Relaxed structures: Fm-3m CaTe(100) on P63mc MgTe(10-10)

5 cells of CaTe(100) on 3 of MgTe(10-10), with [011] along [1-210]; the film is strained by +1.3% and −0.8% in the plane and +0.1% along its normal. The learned potential PET-MAD placed the film on the substrate, for up to three pairs of terminations. DFT then relaxed up to 6 Å on each side of the interface, with the rest of the substrate held and the rest of the film rigid, and the same atoms of each slab alone.

The interface (30 Ca, 30 Mg and 60 Te atoms), relaxed in r2SCAN+rVV10:
120
Lattice="4.5544 0 0 0 22.3084 0 0 0 50.4" pbc="T T F"
Te 4.552 4.424 7.11
Te 4.552 11.861 7.11
Te 4.552 19.297 7.11
Mg 0.001 6.939 7.969
Mg 0.001 14.375 7.969
Mg 0.001 21.811 7.969
Mg 2.276 3.749 8.532
Mg 2.276 11.185 8.532
Mg 2.276 18.621 8.532
Te 2.28 0.881 8.667
Te 2.28 8.317 8.667
Te 2.28 15.753 8.667
Te 2.277 4.636 11.237
Te 2.277 12.072 11.237
Te 2.277 19.508 11.237
Mg 2.276 7.42 11.328
Mg 2.276 14.856 11.328
Mg 2.276 22.292 11.328
Te 0 0.947 12.582
Mg 0 3.738 12.582
Te 0 8.383 12.582
Mg 0 11.174 12.582
Te 0 15.819 12.582
Mg 0 18.61 12.582
Mg 0 0.02 15.211
Te 0 4.665 15.211
Mg 0 7.456 15.211
Te 0 12.101 15.211
Mg 0 14.892 15.211
Te 0 19.537 15.211
Te 2.277 0.947 16.526
Mg 2.277 3.738 16.526
Te 2.277 8.383 16.526
Mg 2.277 11.174 16.526
Te 2.277 15.819 16.526
Mg 2.277 18.61 16.526
Mg 2.277 0.02 19.155
Te 2.277 4.665 19.155
Mg 2.277 7.456 19.155
Te 2.277 12.101 19.155
Mg 2.277 14.892 19.155
Te 2.277 19.537 19.155
Te 0.022 8.503 20.313
Mg 4.553 3.645 20.36
Te 0.025 0.894 20.453
Te 0.021 15.819 20.482
Mg 4.526 11.279 20.583
Mg 4.536 18.66 20.562
Mg 0.225 7.338 22.772
Te 4.304 4.647 22.912
Mg 0.127 14.816 23.101
Mg 0.249 0.299 23.175
Te 4.247 19.774 23.205
Te 4.137 11.987 23.371
Te 2.516 8.01 24.152
Te 2.428 15.87 24.242
Mg 1.971 4.01 24.334
Mg 1.9 18.553 24.344
Te 2.558 1.28 24.411
Mg 1.745 10.607 24.423
Te 1.07 4.922 27.038
Ca 3.268 7.323 27.134
Te 1.019 18.497 27.179
Te 1.003 9.717 27.253
Ca 3.247 16.139 27.286
Ca 3.229 2.555 27.395
Te 0.981 13.964 27.44
Ca 3.235 20.731 27.477
Te 0.903 0.476 27.647
Ca 3.304 11.897 27.589
Ca 1.025 5.03 30.433
Te 3.303 7.278 30.375
Ca 1.018 9.523 30.497
Te 3.285 16.23 30.505
Ca 1.009 18.43 30.511
Ca 0.988 0.57 30.641
Te 3.281 2.846 30.551
Te 3.283 11.735 30.628
Ca 1.004 14.006 30.555
Te 3.269 20.616 30.597
Te 1.005 0.586 33.712
Ca 3.282 2.817 33.712
Te 1.005 5.048 33.712
Ca 3.282 7.279 33.712
Te 1.005 9.51 33.712
Ca 3.282 11.741 33.712
Te 1.005 13.971 33.712
Ca 3.282 16.202 33.712
Te 1.005 18.433 33.712
Ca 3.282 20.664 33.712
Ca 1.005 0.586 36.896
Te 3.282 2.817 36.896
Ca 1.005 5.048 36.896
Te 3.282 7.279 36.896
Ca 1.005 9.51 36.896
Te 3.282 11.741 36.896
Ca 1.005 13.971 36.896
Te 3.282 16.202 36.896
Ca 1.005 18.433 36.896
Te 3.282 20.664 36.896
Te 1.007 0.587 40.047
Te 1.007 5.049 40.047
Te 1.007 9.511 40.047
Te 1.007 13.972 40.047
Te 1.007 18.434 40.047
Ca 3.288 2.82 40.098
Ca 3.288 7.281 40.098
Ca 3.288 11.743 40.098
Ca 3.288 16.205 40.098
Ca 3.288 20.666 40.098
Ca 1.009 0.586 43.137
Ca 1.009 5.048 43.137
Ca 1.009 9.51 43.137
Ca 1.009 13.971 43.137
Ca 1.009 18.433 43.137
Te 3.284 2.817 43.3
Te 3.284 7.279 43.3
Te 3.284 11.741 43.3
Te 3.284 16.202 43.3
Te 3.284 20.664 43.3

The strained slab of Fm-3m CaTe(100) alone (30 Ca and 30 Te atoms), relaxed in r2SCAN+rVV10:
60
Lattice="4.5544 0 0 0 22.3084 0 0 0 30.24" pbc="T T F"
Te 1.007 0.583 7.125
Te 1.006 5.045 7.126
Te 1.006 9.507 7.124
Te 1.007 13.968 7.124
Te 1.007 18.43 7.125
Ca 3.285 2.814 7.29
Ca 3.285 7.275 7.291
Ca 3.284 11.737 7.29
Ca 3.284 16.199 7.29
Ca 3.286 20.661 7.289
Ca 1.005 0.585 10.322
Ca 1.005 5.047 10.322
Ca 1.005 9.508 10.321
Ca 1.006 13.97 10.322
Ca 1.006 18.432 10.322
Te 3.281 2.816 10.377
Te 3.281 7.277 10.377
Te 3.281 11.739 10.377
Te 3.281 16.201 10.377
Te 3.282 20.662 10.377
Te 1.004 0.585 13.527
Ca 3.281 2.816 13.527
Te 1.004 5.047 13.527
Ca 3.281 7.278 13.527
Te 1.004 9.509 13.527
Ca 3.281 11.739 13.527
Te 1.004 13.97 13.527
Ca 3.281 16.201 13.527
Te 1.004 18.432 13.527
Ca 3.281 20.663 13.527
Ca 1.004 0.585 16.712
Te 3.281 2.816 16.712
Ca 1.004 5.047 16.712
Te 3.281 7.278 16.712
Ca 1.004 9.509 16.712
Te 3.281 11.739 16.712
Ca 1.004 13.97 16.712
Te 3.281 16.201 16.712
Ca 1.004 18.432 16.712
Te 3.281 20.663 16.712
Te 1.007 0.586 19.863
Ca 3.288 2.819 19.914
Te 1.007 5.048 19.863
Ca 3.288 7.28 19.914
Te 1.007 9.51 19.863
Ca 3.288 11.742 19.914
Te 1.007 13.971 19.863
Ca 3.288 16.204 19.914
Te 1.007 18.433 19.863
Ca 3.288 20.665 19.914
Ca 1.008 0.585 22.953
Ca 1.008 5.047 22.953
Ca 1.008 9.509 22.953
Ca 1.008 13.97 22.953
Ca 1.008 18.432 22.953
Te 3.284 2.816 23.116
Te 3.284 7.278 23.116
Te 3.284 11.739 23.116
Te 3.284 16.201 23.116
Te 3.284 20.663 23.116
